Relaxed structures: Fr2MgS2

In Fr2MgS2, one S atom in 12 was replaced by Sb or Te. All runs used one cell of 30 atoms, in which the atoms and the lattice relaxed.

Sb substituting for S in Fr2MgS2 (Ibam), 1 in 12, spin-polarized, relaxed in HSE06:
30
Lattice="3.6844 -7.0666 -3.3216 -4.0004 -7.2365 3.3312 -7.6897 -0.1567 -13.3108" pbc="T T T"
Mg -4.08 -7.331 -15.078
Fr -6.628 -5.208 -13.398
S -5.295 -8.575 -13.277
Mg -4.033 -7.254 -11.542
Fr -9.014 -5.161 -10.177
Sb -6.529 -12.846 -10.02
S -10.435 -8.817 -10.025
Fr -5.165 -2.371 -9.98
Fr -6.756 -9.08 -9.914
S -2.613 -8.446 -9.923
S -5.353 -5.91 -9.933
Mg -3.987 -7.192 -8.268
Fr -2.604 -2.105 -6.671
Fr -1.432 -9.336 -6.646
S -5.295 -8.541 -6.634
S -2.701 -5.861 -6.601
Fr -6.405 -4.935 -6.597
Fr -5.29 -12.237 -6.477
Mg -4 -7.236 -4.969
Fr 1.031 -9.287 -3.369
S 2.242 -5.9 -3.389
S -1.306 -1.412 -3.37
Fr -2.861 -12.208 -3.291
S -2.66 -8.563 -3.332
S -5.291 -5.937 -3.286
Fr -1.454 -5.099 -3.341
Mg -3.988 -7.285 -1.661
Fr -1.444 -9.478 0.008
S -2.708 -5.964 0.009
Mg -4.028 -7.321 1.631

Sb substituting for S in Fr2MgS2 (Ibam), 1 in 12, spin-polarized, relaxed in PBEsol:
30
Lattice="3.608 -6.9726 -3.2906 -3.89 -7.1251 3.2976 -7.5062 -0.1427 -13.1855" pbc="T T T"
Mg -3.974 -7.221 -14.921
Fr -6.481 -5.123 -13.27
S -5.205 -8.479 -13.146
Mg -3.927 -7.141 -11.447
Fr -8.779 -5.064 -10.089
Sb -6.33 -12.627 -9.929
S -10.149 -8.698 -9.926
Fr -5.017 -2.311 -9.888
Fr -6.606 -8.94 -9.824
S -2.491 -8.321 -9.837
S -5.238 -5.787 -9.843
Mg -3.872 -7.076 -8.196
Fr -1.359 -9.209 -6.586
S -5.197 -8.422 -6.585
Fr -2.553 -2.098 -6.613
S -2.582 -5.755 -6.536
Fr -6.232 -4.834 -6.535
Fr -5.125 -12.03 -6.418
Mg -3.892 -7.131 -4.925
S 2.173 -5.797 -3.353
Fr -2.791 -12.033 -3.262
Fr 1.015 -9.184 -3.331
S -2.558 -8.47 -3.306
S -5.182 -5.827 -3.256
Fr -1.396 -5.013 -3.302
S -1.314 -1.414 -3.331
Mg -3.882 -7.185 -1.648
Fr -1.368 -9.347 0.008
S -2.593 -5.862 0.001
Mg -3.916 -7.209 1.618

Sb substituting for S in Fr2MgS2 (Ibam), 1 in 12, spin-polarized, relaxed in r2SCAN:
30
Lattice="3.6533 -7.0805 -3.3196 -3.9913 -7.2638 3.3293 -7.654 -0.1697 -13.3084" pbc="T T T"
Mg -4.079 -7.357 -15.067
Fr -6.644 -5.221 -13.399
S -5.289 -8.607 -13.266
Mg -4.026 -7.27 -11.543
Fr -8.967 -5.176 -10.185
Sb -6.536 -12.88 -10.024
S -10.406 -8.864 -10.019
Fr -5.112 -2.388 -9.977
Fr -6.777 -9.101 -9.913
S -2.598 -8.451 -9.925
S -5.338 -5.925 -9.928
Mg -3.975 -7.212 -8.268
Fr -2.611 -2.144 -6.678
Fr -1.403 -9.391 -6.648
S -5.287 -8.562 -6.641
S -2.689 -5.89 -6.596
Fr -6.394 -4.922 -6.592
Fr -5.267 -12.255 -6.472
Mg -3.99 -7.268 -4.969
Fr 1.002 -9.345 -3.359
S 2.209 -5.923 -3.388
S -1.304 -1.423 -3.368
Fr -2.901 -12.234 -3.287
S -2.654 -8.599 -3.335
S -5.282 -5.974 -3.285
Fr -1.446 -5.099 -3.334
Mg -3.98 -7.325 -1.663
Fr -1.414 -9.543 0.011
S -2.702 -6.004 0.006
Mg -4.023 -7.356 1.63

Te substituting for S in Fr2MgS2 (Ibam), 1 in 12, relaxed in HSE06:
30
Lattice="3.7137 -7.0787 -3.3221 -3.9555 -7.2055 3.3224 -7.6735 -0.1263 -13.2938" pbc="T T T"
Mg -4.045 -7.297 -15.064
Fr -6.542 -5.122 -13.354
S -5.237 -8.538 -13.272
Mg -3.996 -7.247 -11.531
Fr -8.975 -5.13 -10.125
Te -6.493 -12.832 -10.012
S -10.368 -8.711 -10.013
Fr -5.117 -2.308 -9.959
Fr -6.715 -9.069 -9.905
S -2.585 -8.456 -9.925
S -5.288 -5.887 -9.924
Mg -3.937 -7.186 -8.266
Fr -2.593 -2.121 -6.659
Fr -1.387 -9.332 -6.648
S -5.23 -8.537 -6.626
S -2.642 -5.854 -6.608
Fr -6.398 -4.969 -6.606
Fr -5.231 -12.219 -6.521
Mg -3.942 -7.215 -4.968
Fr 1.066 -9.284 -3.371
S 2.283 -5.88 -3.386
S -1.306 -1.395 -3.361
Fr -2.805 -12.187 -3.311
S -2.61 -8.535 -3.323
S -5.249 -5.913 -3.298
Fr -1.395 -5.076 -3.329
Mg -3.943 -7.245 -1.664
Fr -1.399 -9.429 0.002
S -2.664 -5.917 0.003
Mg -3.986 -7.264 1.623

Te substituting for S in Fr2MgS2 (Ibam), 1 in 12, relaxed in PBEsol:
30
Lattice="3.6466 -7.0046 -3.287 -3.834 -7.1053 3.2904 -7.4865 -0.0961 -13.1614" pbc="T T T"
Mg -3.93 -7.192 -14.9
Fr -6.373 -5.031 -13.216
S -5.138 -8.438 -13.131
Mg -3.871 -7.14 -11.425
Fr -8.73 -5.021 -10.034
Te -6.255 -12.629 -9.915
S -10.076 -8.599 -9.906
Fr -4.963 -2.252 -9.859
Fr -6.553 -8.923 -9.808
S -2.455 -8.348 -9.831
S -5.147 -5.76 -9.829
Mg -3.813 -7.082 -8.189
Fr -1.317 -9.218 -6.582
S -5.128 -8.427 -6.57
Fr -2.534 -2.111 -6.593
Fr -5.049 -12.025 -6.452
S -2.514 -5.761 -6.536
Fr -6.184 -4.855 -6.541
Mg -3.827 -7.121 -4.918
Fr -2.705 -12.035 -3.271
Fr 1.06 -9.207 -3.334
S -2.505 -8.458 -3.291
S -5.124 -5.805 -3.263
S 2.222 -5.793 -3.346
Fr -1.329 -4.998 -3.286
S -1.323 -1.397 -3.323
Mg -3.828 -7.155 -1.645
Fr -1.314 -9.306 0.006
S -2.537 -5.833 0.003
Mg -3.87 -7.169 1.613

Te substituting for S in Fr2MgS2 (Ibam), 1 in 12, relaxed in r2SCAN:
30
Lattice="3.7018 -7.0946 -3.3156 -3.9455 -7.224 3.318 -7.6538 -0.1261 -13.2744" pbc="T T T"
Mg -4.04 -7.312 -15.036
Fr -6.555 -5.121 -13.34
S -5.232 -8.554 -13.243
Mg -3.983 -7.253 -11.514
Fr -8.933 -5.119 -10.118
Te -6.483 -12.852 -10.003
S -10.35 -8.741 -9.994
Fr -6.734 -9.075 -9.893
S -2.563 -8.454 -9.912
S -5.27 -5.892 -9.906
Fr -5.084 -2.326 -9.942
Mg -3.922 -7.196 -8.253
Fr -2.603 -2.153 -6.653
Fr -1.361 -9.376 -6.638
S -5.225 -8.548 -6.624
S -2.63 -5.872 -6.59
Fr -6.387 -4.943 -6.592
Fr -5.2 -12.22 -6.509
Mg -3.935 -7.238 -4.959
Fr 1.052 -9.337 -3.361
S 2.269 -5.903 -3.382
S -1.309 -1.404 -3.355
Fr -2.823 -12.205 -3.302
S -2.607 -8.566 -3.32
S -5.239 -5.936 -3.29
Fr -1.383 -5.073 -3.319
Mg -3.935 -7.276 -1.661
Fr -1.368 -9.482 0.005
S -2.651 -5.95 0.002
Mg -3.978 -7.291 1.621
